Relaxed structures: P63/mmc V2AlC(0001) on P6222 TaGe2(0001)

3 cells of V2AlC(0001) on 1 of TaGe2(0001), with [01-10] along [11-20]; the film is strained by −0.8% and −0.8% in the plane and +0.5% along its normal. The learned potential PET-MAD placed the film on the substrate, for up to three pairs of terminations. DFT then relaxed up to 6 Å on each side of the interface, with the rest of the substrate held and the rest of the film rigid, and the same atoms of each slab alone.

The interface (6 Al, 6 C, 12 Ge, 6 Ta and 12 V atoms), relaxed in r2SCAN+rVV10:
42
Lattice="4.9481 0 0 -2.474 4.2852 0 0 0 38.4" pbc="T T F"
Ge 3.684 0.716 6.953
Ge -1.198 3.585 6.952
Ta 1.244 2.143 7.207
Ge 1.22 0.669 9.29
Ta -1.236 2.143 9.291
Ge 1.258 3.618 9.289
Ta 2.474 0 11.52
Ge 0 1.402 11.52
Ge 2.474 2.883 11.52
Ge 3.726 0.709 13.769
Ta 1.234 2.149 13.764
Ge -1.259 3.585 13.772
Ge 1.198 0.7 16.002
Ta 3.701 2.133 16.037
Ge 1.274 3.588 16
Ta 2.497 0.042 18.172
Ge -0.007 1.487 18.374
Ge 2.528 2.855 18.375
V 4.168 0.057 20.404
V 1.701 1.482 20.414
V -0.77 2.924 20.457
C 0.863 0.061 21.562
C 3.347 1.485 21.56
C 0.88 2.91 21.562
V 2.523 0.058 22.673
V 0.045 1.481 22.695
V 2.518 2.91 22.694
Al 4.168 0.051 24.845
Al 1.694 1.479 24.845
Al -0.78 2.908 24.845
V 2.519 0.052 26.998
V 0.044 1.48 26.998
V 2.519 2.908 26.998
C 0.869 0.052 28.141
C 3.343 1.48 28.141
C 0.869 2.909 28.141
V 4.17 0.051 29.271
V 1.696 1.479 29.271
V -0.778 2.908 29.271
Al 2.526 0.055 31.481
Al 0.052 1.483 31.481
Al 2.527 2.912 31.481

The strained slab of P63/mmc V2AlC(0001) alone (6 Al, 6 C and 12 V atoms), relaxed in r2SCAN+rVV10:
24
Lattice="4.9481 0 0 -2.474 4.2852 0 0 0 25.6" pbc="T T F"
V 4.17 0.059 7.286
V 1.695 1.486 7.286
V -0.779 2.916 7.286
C 0.873 0.063 8.341
C 3.347 1.492 8.34
C 0.873 2.92 8.339
V 2.526 0.069 9.499
V 0.051 1.497 9.499
V 2.525 2.925 9.499
Al 4.172 0.063 11.674
Al 1.698 1.491 11.674
Al -0.777 2.92 11.674
V 2.522 0.063 13.827
V 0.048 1.492 13.827
V 2.522 2.92 13.827
C 0.873 0.064 14.97
C 3.347 1.492 14.97
C 0.873 2.92 14.97
V 4.173 0.063 16.1
V 1.699 1.491 16.1
V -0.775 2.92 16.1
Al 2.53 0.066 18.31
Al 0.056 1.495 18.31
Al 2.53 2.923 18.31
